Relaxed point defects in SrO (Fm-3m)

Each is one defect in a periodic cell, named by the atoms that it adds and removes. Nearby atoms may have rearranged, and its site needn't be the most stable one. Unless it was free, the lattice is the bulk crystal's, which may come from another functional.

One interstitial He atom (HeO27Sr27), relaxed in PBEsol with the lattice free:
55
Lattice="7.6975 0 -7.6975 -7.6975 -7.6975 0 0 7.6975 -7.6975" pbc="T T T"
Sr -0.003 -2.552 -12.823
O -0.003 0.011 -12.823
Sr 2.558 0.017 -12.826
O 2.565 2.578 -12.823
Sr 5.127 2.578 -12.823
O 5.135 5.138 -12.817
Sr -0.003 -5.119 -10.256
O -0.01 -2.56 -10.264
Sr 2.564 -2.552 -10.256
Sr -0.005 0.017 -10.262
O 2.568 0.007 -10.252
Sr 5.127 0.011 -10.256
O -2.524 0.058 -10.303
O -0.003 2.578 -10.256
Sr 2.558 2.581 -10.262
O 5.135 2.585 -10.264
O 2.518 5.099 -10.303
Sr 5.164 5.109 -10.293
He -3.852 -1.27 -8.975
Sr 0 -7.68 -7.687
Sr -2.564 -5.116 -7.687
O -0.003 -5.119 -7.693
Sr 2.558 -5.121 -7.687
Sr -0.005 -2.558 -7.687
Sr 5.127 -2.552 -7.693
O 2.568 -2.548 -7.697
Sr -2.534 0.048 -7.656
O -0.01 0.019 -7.685
Sr 2.564 0.011 -7.693
O 5.123 0.007 -7.697
O -2.562 2.572 -7.685
Sr -0.003 2.578 -7.693
O 2.556 2.585 -7.685
O 0.004 5.138 -7.685
Sr 2.528 5.109 -7.656
O -2.524 -2.598 -7.647
O -5.18 0.058 -7.647
Sr -2.564 -7.68 -5.123
Sr -5.133 -5.119 -5.126
O -2.571 -5.119 -5.126
Sr -0.003 -5.119 -5.126
O -5.141 -2.56 -5.132
Sr -2.564 -2.558 -5.128
O -0.003 -2.551 -5.126
Sr 2.558 -2.558 -5.123
O -2.562 0.019 -5.132
Sr -0.003 0.011 -5.126
O 2.556 0.019 -5.119
O -0.003 2.578 -5.126
O -5.141 -5.126 -2.567
Sr -2.564 -5.121 -2.565
Sr 0 -2.558 -2.565
O -2.574 -2.548 -2.555
O 0.004 0.019 -2.567
Sr 2.528 0.048 -2.595
